Relaxed surfaces of MgCa4PdSi2 (I4/mcm)

Miller indices refer to the conventional cell with roughly a = 11.5 Å, c = 5.7 Å. A slab's termination, or an adsorbate's site, needn't be the most stable one. Unless it was free, the lattice is the bulk crystal's, which may come from another functional.

A (211) slab (24 Ca, 6 Mg, 6 Pd and 12 Si atoms), relaxed in r2SCAN:
48
Lattice="8.621 0 0 -2.8074 11.4446 0 0 0 26.0825" pbc="T T F"
Ca 5.874 4.171 7.647
Ca 0.312 9.63 7.747
Ca 4.901 7.726 8.024
Pd -0.931 6.771 8.214
Mg 5.293 0.702 8.436
Ca 1.213 3.901 8.415
Si 2.626 1.178 8.576
Ca 5.737 11.293 9.011
Si 2.995 9.696 9.129
Si 3.779 5.4 9.425
Si 7.079 2.47 9.69
Pd -1.527 8.733 10.049
Mg 4.285 2.765 10.191
Ca 1.371 7.15 10.169
Ca 6.71 5.561 10.574
Ca 0.443 10.806 10.969
Ca 4.363 8.182 11.418
Ca 1.032 2.173 11.462
Ca 6.338 0.212 11.745
Mg 3.376 4.74 12.101
Pd -2.356 10.504 12.076
Si 0.578 5.193 12.483
Si 3.826 2.072 12.831
Ca -0.767 7.987 12.968
Ca 6.581 3.457 13.115
Si 1.988 9.372 13.251
Si 5.235 6.251 13.6
Pd 8.169 0.94 14.006
Mg 2.437 6.704 13.981
Ca -0.524 11.233 14.337
Ca 4.781 9.272 14.62
Ca 1.45 3.263 14.665
Ca 5.37 0.639 15.113
Ca -0.897 5.884 15.509
Ca 4.442 4.294 15.914
Mg 1.528 8.679 15.891
Pd 7.34 2.712 16.034
Si -1.266 8.975 16.393
Si 2.035 6.044 16.658
Si 2.819 1.749 16.953
Ca 0.076 0.152 17.072
Si 3.188 10.267 17.507
Mg 0.521 10.743 17.646
Ca 4.6 7.544 17.668
Pd 6.745 4.673 17.869
Ca 0.913 3.719 18.058
Ca 5.502 1.814 18.335
Ca -0.061 7.274 18.436

A (411) slab (40 Ca, 10 Mg, 10 Pd and 20 Si atoms), relaxed in r2SCAN:
80
Lattice="11.7839 0 0 1.5148 12.7469 0 0 0 26.4915" pbc="T T F"
Ca 3.403 8.925 7.544
Ca 1.493 3.893 7.578
Mg 8.693 0.8 7.765
Pd 8.482 7.399 7.77
Si 12.557 10.174 7.923
Ca 5.81 6.031 7.993
Ca 6.31 11.949 8.034
Ca 2.501 12.63 7.95
Si 10.798 2.13 8.228
Ca 9.234 4.61 8.321
Si 3.36 1.834 8.441
Ca 9.561 10.01 8.438
Ca 11.653 7.273 8.744
Pd 6.418 8.97 8.705
Si 2.843 6.315 8.88
Mg 5.982 2.294 8.956
Si 7.115 0.015 9.816
Pd 4.453 10.542 9.943
Mg 3.915 4.013 10.112
Ca 11.69 12.023 10.143
Si 6.642 4.533 10.445
Ca 8.528 7.192 10.548
Ca 0.784 2.381 10.595
Ca 1.787 9.183 10.586
Ca 9.021 2.491 10.816
Ca 4.859 7.602 10.817
Si 10.882 5.1 10.917
Ca 3.687 0.461 11.059
Ca 7.304 10.294 11.286
Mg 1.817 5.617 11.395
Si 10.468 9.448 11.402
Pd 2.56 12.013 11.373
Ca 5.964 2.343 12.564
Mg 11.543 7.159 12.648
Pd 10.78 0.79 12.661
Si 2.818 3.329 12.692
Ca 9.519 12.105 12.93
Ca 8.431 5.178 13.032
Ca 4.353 10.237 13.097
Si 2.473 7.758 13.186
Si 6.718 8.009 13.306
Ca 4.838 5.53 13.395
Ca 12.544 10.589 13.46
Ca 11.456 3.662 13.562
Pd 8.68 2.229 13.831
Mg 9.432 8.607 13.844
Si 6.373 12.437 13.799
Ca 1.713 0.677 13.928
Pd 6.631 3.754 15.118
Si 10.507 6.319 15.089
Mg 7.374 10.15 15.096
Ca 1.887 5.473 15.205
Ca 3.989 2.559 15.432
Si 10.093 10.667 15.575
Ca 10.44 0.529 15.675
Ca 4.332 8.165 15.674
Ca 6.892 0.639 15.896
Ca 7.404 6.584 15.905
Ca 12.447 8.575 15.943
Si 2.549 11.233 16.047
Ca 9.285 3.744 16.349
Mg 5.276 11.754 16.379
Pd 4.738 5.225 16.548
Si 0.561 3.005 16.675
Mg 1.694 0.725 17.535
Si 6.348 9.452 17.611
Ca 9.322 8.493 17.747
Pd 2.773 6.796 17.787
Si 4.316 1.185 18.051
Ca 11.414 5.757 18.053
Ca 11.741 11.157 18.17
Si 8.662 0.89 18.263
Ca 6.69 3.137 18.541
Ca 2.881 3.817 18.457
Ca 3.381 9.735 18.499
Si 8.418 5.592 18.569
Mg 10.767 2.219 18.726
Pd 12.493 8.368 18.722
Ca 5.788 6.841 18.948
Ca 7.698 11.873 18.913

A (321) slab (32 Ca, 8 Mg, 8 Pd and 16 Si atoms), relaxed in r2SCAN with the first 32 atoms held:
64
Lattice="8.621 0 0 3.9421 15.6859 0 0 0 24.7705" pbc="T T F"
Mg 3.375 4.404 10.298
Si 10.592 9.113 10.293
Pd 5.346 12.247 10.298
Ca 1.031 1.585 10.467
Ca 7.78 7.838 10.502
Ca 7.203 14.654 10.481
Si 9.217 4.861 10.575
Ca 8.138 11.228 10.957
Ca 10.238 15.559 11.031
Si 5.218 6.24 11.412
Ca 6.654 3.263 11.485
Ca 4.783 9.516 11.52
Ca 11.174 12.133 11.506
Si 3.843 1.988 11.694
Mg 2.439 6.697 11.689
Pd 4.41 14.54 11.689
Pd 8.153 1.146 13.081
Mg 10.124 8.989 13.081
Si 8.72 13.698 13.076
Ca 1.389 3.553 13.264
Ca 7.78 6.17 13.25
Ca 5.909 12.423 13.285
Si 7.346 9.446 13.358
Ca 2.325 0.127 13.74
Ca 4.425 4.458 13.814
Si 3.346 10.825 14.195
Ca 5.36 1.032 14.289
Ca 4.783 7.847 14.269
Ca 11.532 14.101 14.303
Pd 7.217 3.439 14.473
Si 1.971 6.573 14.477
Mg 9.188 11.282 14.473
Ca 1.364 2.62 7.154
Si 3.641 4.608 7.639
Ca 6.983 12.854 7.618
Pd 7.25 7.696 7.702
Mg 9.286 15.326 7.698
Si 2.652 0.102 7.85
Ca 8.974 9.936 7.858
Ca 9.918 6.359 8.201
Ca 6.614 4.667 8.349
Ca 3.565 10.982 8.407
Ca 3.871 14.644 8.486
Si 7.11 1.621 8.637
Ca 4.537 7.361 8.721
Si 9.809 12.881 8.691
Mg 4.348 2.129 8.798
Pd 6.278 10.056 8.87
Pd 6.285 5.63 15.9
Ca 8.027 8.325 16.049
Mg 8.215 13.557 15.973
Si 2.754 2.805 16.079
Si 5.453 14.065 16.134
Ca 8.692 1.042 16.284
Ca 8.998 4.704 16.363
Ca 5.949 11.019 16.421
Ca 2.645 9.327 16.569
Ca 3.589 5.75 16.912
Si 9.911 15.584 16.92
Mg 3.277 0.36 17.072
Pd 5.313 7.99 17.068
Si 8.922 11.078 17.131
Ca 5.58 2.832 17.152
Ca 11.2 13.066 17.617

A (101) slab (24 Ca, 6 Mg, 6 Pd and 12 Si atoms), relaxed in r2SCAN with the first 21 atoms held:
48
Lattice="8.621 0 0 0.9358 8.5701 0 0 0 29.9653" pbc="T T F"
Ca 6.654 1.612 12.267
Si 3.843 5.77 12.604
Ca 2.325 8.514 12.95
Mg 3.375 3.026 13.112
Pd 8.153 7.311 13.112
Ca 6.654 4.666 13.273
Si 0.596 2.859 13.62
Ca 5.36 8.183 13.957
Ca 1.389 5.601 14.814
Si 5.218 2.354 15.151
Ca 7.78 0.548 15.498
Mg 2.439 2.187 15.659
Pd 7.217 6.472 15.659
Ca 4.425 5.269 15.82
Si 2.907 8.013 16.167
Ca 7.78 3.601 16.504
Ca 5.718 8.504 17.361
Si 1.971 4.092 17.698
Ca 9.074 6.836 18.045
Mg 1.503 1.348 18.206
Pd 6.282 5.633 18.206
Ca 2.993 1.471 7.647
Si 5.822 7.608 7.822
Mg 5.116 5.083 8.014
Ca 8.513 5.987 8.066
Pd 0.349 0.178 8.235
Si 2.538 4.353 8.601
Ca 6.391 1.343 8.797
Ca 3.227 7.213 9.588
Si 7.056 4.013 10.092
Ca 1.015 2.202 10.256
Mg 4.344 3.779 10.523
Ca 6.291 6.952 10.742
Pd 9.063 8.065 10.661
Si 3.838 1.082 11.148
Ca 1.081 5.213 11.404
Ca 4.76 2.996 18.347
Si 7.334 1.211 18.862
Ca 3.49 6.488 18.997
Ca 8.136 4.005 19.826
Si 3.362 0.677 20.411
Ca 6.928 7.356 20.641
Pd 5.28 4.844 20.676
Mg 0.477 0.334 20.822
Ca 2.597 3.616 20.966
Si 1.108 6.263 21.061
Ca 5.763 2.155 21.625
Ca 3.63 6.914 22.35
